Relaxed crystal structures

H2O (I41/amd), relaxed in r2SCAN+rVV10:
{"group": "I4_1/amd", "origin": 2, "cell": {"a": 4.655, "c": 6.742}, "sites": [["H", "16h", 0, 0.0825, 0.1967], ["O", "8e", 0, 0.25, 0.1088]]}
